Relaxed structures: R-3m CaCN2(11-20) on I-42d CuGaS2(101)

1 cell of CaCN2(11-20) on 1 of CuGaS2(101), with [1-10-1] along [010]; the film is strained by +1.4% and −2.3% in the plane and +1.4% along its normal. The learned potential PET-MAD placed the film on the substrate, for up to three pairs of terminations. DFT then relaxed up to 6 Å on each side of the interface, with the rest of the substrate held and the rest of the film rigid, and the same atoms of each slab alone.

The interface (10 C, 10 Ca, 10 Cu, 10 Ga, 20 N and 20 S atoms), relaxed in r2SCAN+rVV10:
80
Lattice="5.3055 0 0 2.6528 5.8653 0 0 0 56" pbc="T T F"
S 3.659 1.563 7.558
Cu 5.232 0.267 8.113
Cu 5.001 2.854 8.765
S 4.074 4.95 9.065
Ga 2.738 0.956 9.515
S 1.361 2.685 10.221
Ga 2.645 4.486 10.81
S 3.971 0.38 11.395
Cu 5.306 2.138 11.972
S 3.982 3.899 12.572
Cu 5.306 5.665 13.163
S 1.326 1.565 13.752
Ga 2.653 3.332 14.346
S 6.629 5.098 14.937
Ga 5.306 0.999 15.529
S 3.979 2.767 16.123
Cu 5.306 4.532 16.712
S 1.329 0.433 17.303
Cu 2.653 2.199 17.895
S 6.632 3.964 18.484
Ga 2.653 5.732 19.078
S 3.977 1.633 19.669
Ga 5.306 3.399 20.261
S 3.979 5.166 20.855
Cu 2.653 1.066 21.444
S 1.329 2.832 22.035
Cu 2.653 4.599 22.627
S 3.979 0.499 23.216
Ga 5.306 2.266 23.81
S 3.977 4.032 24.401
Ga 5.299 5.806 24.984
S 1.309 1.69 25.604
Cu 2.655 3.442 26.167
S 6.658 5.236 26.73
Cu 5.308 1.131 27.416
S 3.954 2.894 27.961
Ga 5.319 4.68 28.466
S 1.345 0.532 29.191
Ga 2.576 2.378 29.735
S 6.493 4.108 30.295
N 3.504 2.376 31.435
Ca 3.562 4.917 31.721
C 4.572 1.813 31.783
N 5.564 1.307 32.221
C 6.275 4.832 33.549
N 5.154 5.33 33.48
Ca 2.19 1.903 33.551
N 2.084 4.329 33.613
N 3.834 2.329 35.317
C 4.96 1.848 35.399
Ca 3.675 4.792 35.388
N 0.782 1.372 35.48
Ca 2.371 1.836 37.236
N 2.196 4.339 37.237
C 6.354 4.772 37.236
N 5.203 5.199 37.237
N 0.87 1.407 39.095
C 5.027 1.84 39.094
N 3.877 2.267 39.096
Ca 3.697 4.768 39.094
Ca 2.371 1.836 40.953
N 2.196 4.339 40.954
C 6.354 4.772 40.953
N 5.203 5.199 40.955
N 0.87 1.407 42.813
C 5.027 1.84 42.812
N 3.877 2.267 42.814
Ca 3.697 4.768 42.812
Ca 2.376 1.831 44.644
N 2.182 4.291 44.703
C 6.356 4.766 44.698
N 5.225 5.241 44.69
N 0.842 1.323 46.506
C 5.036 1.827 46.488
N 3.924 2.333 46.49
Ca 3.712 4.759 46.638
Ca 2.393 1.821 48.2
N 5.346 5.414 48.349
N 2.108 4.095 48.373
C 6.381 4.756 48.38

The strained slab of R-3m CaCN2(11-20) alone (10 C, 10 Ca and 20 N atoms), relaxed in r2SCAN+rVV10:
40
Lattice="5.3055 0 0 2.6528 5.8653 0 0 0 30.24" pbc="T T F"
N 0.732 1.16 6.833
C 5.008 1.827 6.834
N 3.979 2.496 6.852
Ca 3.681 4.761 6.957
Ca 2.345 1.833 8.542
N 2.136 4.266 8.65
C 6.325 4.766 8.659
N 5.208 5.266 8.665
N 0.816 1.359 10.467
C 4.99 1.838 10.473
N 3.859 2.317 10.478
Ca 3.664 4.77 10.508
Ca 2.332 1.84 12.331
N 2.157 4.344 12.332
C 6.314 4.777 12.331
N 5.164 5.204 12.333
N 0.83 1.411 14.191
C 4.988 1.844 14.19
N 3.838 2.271 14.192
Ca 3.658 4.773 14.19
Ca 2.332 1.84 16.049
N 2.157 4.344 16.049
C 6.314 4.777 16.049
N 5.164 5.204 16.05
N 0.83 1.411 17.908
C 4.988 1.844 17.907
N 3.838 2.271 17.909
Ca 3.658 4.773 17.907
Ca 2.337 1.836 19.739
N 2.142 4.296 19.798
C 6.317 4.771 19.793
N 5.186 5.246 19.785
N 0.803 1.328 21.601
C 4.996 1.832 21.584
N 3.885 2.337 21.586
Ca 3.672 4.764 21.733
Ca 2.353 1.826 23.295
N 5.307 5.419 23.444
N 2.069 4.099 23.468
C 6.342 4.761 23.475

The interface (10 C, 10 Ca, 10 Cu, 10 Ga, 20 N and 20 S atoms), relaxed in r2SCAN+rVV10:
80
Lattice="5.3055 0 0 2.6528 5.8653 0 0 0 56" pbc="T T F"
S 3.98 5.031 7.606
S 1.266 2.735 8.593
Ga 2.272 0.771 8.731
Ga 2.645 4.394 9.285
S 4.054 0.371 10.014
Cu 5.404 2.175 10.474
S 3.967 3.873 11.116
Cu 5.272 5.646 11.696
S 1.327 1.569 12.308
Ga 2.653 3.332 12.898
S 6.629 5.098 13.489
Ga 5.306 0.999 14.081
S 3.979 2.767 14.674
Cu 5.306 4.532 15.264
S 1.329 0.433 15.855
Cu 2.653 2.199 16.447
S 6.632 3.964 17.036
Ga 2.653 5.732 17.63
S 3.977 1.633 18.221
Ga 5.306 3.399 18.812
S 3.979 5.166 19.406
Cu 2.653 1.066 19.995
S 1.329 2.832 20.587
Cu 2.653 4.599 21.178
S 3.979 0.499 21.768
Ga 5.306 2.266 22.361
S 3.977 4.032 22.953
Ga 5.306 5.798 23.544
S 1.326 1.701 24.138
Cu 2.653 3.466 24.727
S 6.649 5.241 25.312
Cu 5.332 1.133 25.934
S 3.985 2.897 26.479
Ga 5.319 4.654 27.074
S 1.359 0.562 27.704
Ga 2.757 2.295 28.311
S 6.622 4.068 28.861
Cu 5.257 0.012 29.361
S 3.92 1.717 30.155
Cu 4.828 3.838 30.176
N 3.728 5.087 31.282
Ca 1.385 1.586 31.693
C 2.716 4.497 31.736
N 7.062 3.91 32.168
N 4.994 1.925 33.42
C 3.876 1.427 33.498
Ca 5.146 4.387 33.495
N 2.754 0.936 33.571
Ca 1.125 1.433 35.344
C 2.43 4.361 35.342
N 3.56 4.838 35.283
N 6.608 3.885 35.401
N 2.587 0.98 37.187
C 3.737 1.407 37.185
N 4.885 1.84 37.186
Ca 5.061 4.344 37.185
Ca 1.081 1.411 39.044
N 6.566 3.913 39.046
C 2.411 4.34 39.044
N 3.559 4.773 39.045
N 2.587 0.98 40.904
C 3.737 1.407 40.903
N 4.885 1.84 40.904
Ca 5.061 4.344 40.903
Ca 1.081 1.411 42.761
N 6.566 3.913 42.763
C 2.411 4.34 42.762
N 3.559 4.773 42.763
N 2.609 0.938 44.64
C 3.74 1.413 44.648
Ca 5.066 4.348 44.593
N 4.871 1.888 44.652
N 6.613 3.847 46.44
C 2.419 4.352 46.438
N 3.531 4.856 46.456
Ca 1.095 1.42 46.587
Ca 5.082 4.358 48.15
N 2.73 0.766 48.299
C 3.765 1.423 48.329
N 4.798 2.085 48.323
